Relaxed surfaces of Ba5SrO6 (C2/m)

Miller indices refer to the conventional cell with roughly a = 6.7 Å, b = 11.5 Å, c = 6.6 Å, beta = 109.5°. A slab's termination, or an adsorbate's site, needn't be the most stable one. Unless it was free, the lattice is the bulk crystal's, which may come from another functional.

A (10-1) slab (20 Ba, 24 O and 4 Sr atoms), relaxed in PBEsol:
48
Lattice="7.6765 0 0 0 11.5268 0 0 0 24.1105" pbc="T T F"
Ba 5.763 1.904 7.974
Ba 1.898 1.961 7.972
Ba 5.75 5.763 7.972
Ba 1.898 9.565 7.972
Ba 5.763 9.623 7.974
O 3.882 0 8.123
O 7.627 0 8.166
O 0.059 3.924 8.177
O 3.767 3.906 8.188
Sr 1.913 5.763 8.166
O 0.059 7.603 8.177
O 3.767 7.621 8.188
O 1.837 1.857 10.531
O 5.818 1.861 10.508
O 1.837 9.669 10.531
O 5.818 9.666 10.508
Sr 7.671 0 10.587
O 1.946 5.763 10.587
O 5.715 5.763 10.626
Ba 3.823 0 10.664
Ba 7.658 3.839 10.711
Ba 3.842 3.854 10.71
Ba 3.842 7.673 10.71
Ba 7.658 7.688 10.711
Ba 1.892 1.909 13.4
Ba 5.752 1.925 13.399
Ba 1.912 5.763 13.446
Ba 1.892 9.617 13.4
Ba 5.752 9.602 13.399
O 0.019 0 13.484
O 3.788 0 13.524
Sr 5.74 5.763 13.524
O 3.897 3.906 13.579
O 7.593 3.903 13.602
O 3.897 7.621 13.579
O 7.593 7.624 13.602
Sr 3.821 0 15.944
O 5.676 1.84 15.933
O 1.968 1.858 15.923
O 5.784 5.763 15.945
O 1.968 9.669 15.923
O 5.676 9.687 15.933
O 1.853 5.763 15.987
Ba 7.661 0 16.139
Ba 3.837 3.802 16.139
Ba 7.648 3.86 16.137
Ba 3.837 7.725 16.139
Ba 7.648 7.667 16.137

A (131) slab (20 Ba, 24 O and 4 Sr atoms), relaxed in PBEsol:
48
Lattice="8.5837 0 0 -3.4213 10.3048 0 0 0 24.1281" pbc="T T F"
Ba 2.611 0.808 7.974
Ba 7.729 2.563 7.977
Ba 4.32 4.313 7.975
Ba 0.82 6.027 7.983
Ba 2.662 9.428 7.97
O 5.184 1.706 8.172
O 1.692 3.44 8.169
O -1.708 5.233 8.178
O 3.549 6.9 8.195
Sr -2.555 7.718 8.18
O -0.101 8.523 8.186
O 5.189 10.208 8.156
O 2.697 0.885 10.539
O 7.638 2.529 10.514
O 4.329 4.203 10.539
O 2.596 9.52 10.525
Sr 5.165 1.709 10.581
O 0.887 6.003 10.595
O 6.01 7.72 10.6
Ba -0.001 0.007 10.697
Ba 1.761 3.428 10.689
Ba -1.686 5.124 10.723
Ba 3.437 6.849 10.717
Ba 0.039 8.586 10.717
Ba 2.614 0.86 13.411
Ba -0.847 2.584 13.405
Ba 4.29 4.281 13.439
Ba -2.531 7.702 13.431
Ba 2.591 9.428 13.411
O 5.164 1.705 13.533
Sr 0.886 6 13.547
O -3.38 10.294 13.528
O 1.722 3.505 13.589
O -1.587 5.18 13.614
O 3.354 6.824 13.589
O 0.034 8.494 13.603
O 2.502 0.809 15.933
O 2.73 9.49 15.943
Sr -3.399 10.296 15.948
O 7.759 2.476 15.95
O 4.359 4.269 15.959
O 0.867 6.003 15.956
O -2.559 7.806 15.972
Ba 5.231 1.681 16.145
Ba 1.731 3.396 16.153
Ba -1.678 5.145 16.152
Ba 3.44 6.901 16.154
Ba -0.032 8.586 16.158
